Relaxed point defects in ZrScMnAl3 (R3m)

Each is one defect in a periodic cell, named by the atoms that it adds and removes. Nearby atoms may have rearranged, and its site needn't be the most stable one. Unless it was free, the lattice is the bulk crystal's, which may come from another functional.

One Sc vacancy (Al24Mn8Sc7Zr8, net moment 1.2 μB), relaxed in r2SCAN:
47
Lattice="0 -6.1625 8.4991 5.3522 -3.1156 -8.5241 0 6.2312 17.0482" pbc="T T T"
Al 4.026 -2.345 -6.379
Mn 2.679 -1.567 -4.258
Al 1.341 -0.781 -2.128
Zr 2.741 -1.563 0.499
Al 2.689 -6.172 2.129
Al 1.345 -3.865 2.121
Al 4.011 -3.867 2.115
Al 1.326 0.771 2.145
Al 4.016 0.772 2.128
Al 0 -1.528 2.15
Sc 2.676 -1.545 3.726
Mn 0 -3.08 4.248
Mn 2.673 1.549 4.266
Zr 2.67 -4.602 4.768
Zr 0 0.022 4.958
Al 3.999 -6.912 6.352
Al 0 -4.615 6.389
Al 1.351 -2.326 6.362
Al 4.028 -2.311 6.35
Al 2.704 0.017 6.387
Al 4.011 2.335 6.396
Sc 2.67 -4.63 7.982
Mn 2.716 -1.553 8.5
Zr 0 -2.985 8.999
Zr 2.612 1.553 9.023
Al 1.341 -0.752 10.639
Al 4.007 -0.749 10.645
Al 2.663 -3.057 10.653
Al 0 1.592 10.687
Al 1.336 3.887 10.652
Sc 0 -3.063 12.24
Sc 2.676 1.571 12.25
Mn 0 0.018 12.758
Zr 2.682 -1.486 13.292
Zr 0 3.164 13.301
Al 1.353 -3.796 14.876
Al 0 -1.484 14.902
Al 1.324 0.805 14.875
Al 4.001 0.79 14.886
Al 2.648 3.133 14.911
Sc 2.683 -1.514 16.506
Sc 0 3.139 16.52
Mn 0 -3.012 17.013
Mn 2.636 1.562 17.024
Mn 0 6.219 17.063
Zr 0 0.075 17.556
Sc 0 0.05 20.76

One Zr vacancy (Al24Mn8Sc8Zr7, net moment 1.3 μB), relaxed in r2SCAN:
47
Lattice="0 -6.1625 8.4991 5.3522 -3.1156 -8.5241 0 6.2312 17.0482" pbc="T T T"
Al 1.331 -0.778 -2.114
Mn 2.682 -4.644 -0.023
Zr 2.673 -1.527 0.517
Al 2.688 -6.169 2.125
Al 1.353 -3.859 2.11
Al 4.018 -3.866 2.102
Al 1.347 0.767 2.098
Al 4.022 0.761 2.112
Sc 2.625 -1.511 3.746
Zr 2.684 -4.597 4.76
Al 3.978 -6.914 6.379
Al 0 -4.631 6.392
Al 1.344 -2.348 6.401
Al 4.019 -2.312 6.364
Al 2.706 0.038 6.421
Al 4.021 2.337 6.41
Sc 0 0.006 7.876
Sc 2.691 -4.623 7.981
Mn 0 -6.152 8.501
Mn 2.67 -1.528 8.501
Mn 0 3.078 8.506
Zr 0 -3.056 9.034
Zr 2.679 1.588 9.041
Al 2.664 -3.054 10.649
Al 1.334 -0.75 10.626
Al 4 -0.744 10.634
Al 1.33 3.877 10.636
Al 4.005 3.883 10.622
Al 0 1.573 10.655
Sc 0 -3.115 12.265
Sc 2.728 1.604 12.27
Mn 2.737 -4.585 12.759
Mn 0 0.024 12.763
Zr 2.668 -1.481 13.284
Zr 0 3.143 13.297
Al 1.374 -3.799 14.903
Al 0 -1.498 14.912
Al 1.334 0.804 14.888
Al 4.008 0.767 14.925
Al 2.646 3.153 14.946
Sc 2.662 -1.508 16.505
Sc 0 3.111 16.509
Zr 0 0.075 17.568
Al 0 4.671 19.11
Sc 0 0.051 20.766
Mn 2.615 -1.47 21.284
Mn 0 3.084 21.297

One Mn vacancy (Al24Mn7Sc8Zr8, net moment 3.4 μB), relaxed in r2SCAN:
47
Lattice="0 -6.1625 8.4991 5.3522 -3.1156 -8.5241 0 6.2312 17.0482" pbc="T T T"
Al 2.67 -3.083 -2.107
Al 1.346 -0.78 -2.103
Al 4.004 -0.782 -2.139
Zr 2.72 -1.552 0.543
Al 2.679 -6.175 2.139
Al 4.009 -3.868 2.122
Al 1.332 0.763 2.091
Sc 2.664 -1.531 3.717
Mn 2.671 1.541 4.263
Zr 2.663 -4.609 4.784
Zr 0 0.031 4.754
Al 0 -4.621 6.393
Al 1.335 -2.321 6.361
Al 4.019 -2.305 6.371
Al 2.682 0.033 6.417
Al 1.348 2.334 6.385
Al 4.006 2.336 6.421
Sc 2.694 -4.603 7.973
Sc 0 0.023 7.996
Mn 2.665 -1.547 8.508
Mn 0 3.096 8.522
Zr 0 -3.014 9.022
Zr 2.632 1.563 9.067
Al 4.017 -5.383 10.625
Al 1.344 -0.752 10.646
Al 4.013 -0.746 10.634
Al 4.02 3.879 10.615
Al 2.674 -3.06 10.663
Al 0 1.585 10.67
Sc 0 -3.074 12.226
Sc 2.688 1.584 12.241
Mn 0 0.026 12.774
Mn 2.681 4.657 12.787
Zr 2.689 -1.493 13.308
Zr 0 3.165 13.322
Al 0 -1.5 14.913
Al 1.333 0.811 14.895
Al 4.017 0.794 14.885
Sc 2.658 -1.488 16.497
Sc 0 3.107 16.514
Mn 2.687 1.569 17.032
Zr 0 0.068 17.562
Al 1.335 -2.268 19.149
Al 0 4.702 19.128
Al 1.34 2.37 19.158
Sc 0 0.055 20.776
Mn 0 3.145 21.286

One Al vacancy (Al23Mn8Sc8Zr8, net moment 0.7 μB), relaxed in r2SCAN:
47
Lattice="0 -6.1625 8.4991 5.3522 -3.1156 -8.5241 0 6.2312 17.0482" pbc="T T T"
Al 5.347 -4.651 -6.384
Zr 5.29 -3.082 -3.76
Al 2.676 -3.087 -2.12
Sc 5.309 -3.095 -0.53
Zr 2.676 -1.52 0.516
Al 2.676 -6.169 2.128
Al 4.009 -3.868 2.114
Al 1.331 0.771 2.128
Al 4.021 0.771 2.128
Sc 2.676 -1.543 3.717
Mn 2.676 1.477 4.295
Zr 2.676 -4.592 4.772
Al 1.345 -2.228 6.347
Al 4.007 -2.228 6.347
Al 1.348 -6.936 6.355
Al 4.005 -6.936 6.355
Al 0.002 -4.612 6.389
Al 5.35 -4.612 6.389
Al 1.358 2.249 6.404
Al 3.995 2.249 6.404
Sc 2.676 -4.614 7.982
Mn 2.676 -1.534 8.496
Mn 0.002 3.101 8.514
Mn 5.35 3.101 8.514
Zr 0.007 -3.036 9.021
Zr 5.345 -3.036 9.021
Zr 2.676 1.622 9.077
Al 1.341 -0.754 10.625
Al 4.011 -0.754 10.625
Al 2.676 -3.063 10.667
Al 0.005 1.58 10.664
Sc 0.009 -3.076 12.248
Sc 5.344 -3.076 12.248
Sc 2.676 1.572 12.256
Mn 0.005 0.013 12.773
Mn 5.347 0.013 12.773
Mn 2.676 4.653 12.778
Zr 2.676 -1.495 13.289
Zr 0.063 3.149 13.288
Al 1.334 0.802 14.898
Al 4.018 0.802 14.898
Sc 2.676 -1.514 16.504
Sc 0.043 3.137 16.518
Mn 2.676 1.585 17.03
Al 1.334 -2.268 19.136
Al 4.018 -2.268 19.136
Al 1.343 2.363 19.162
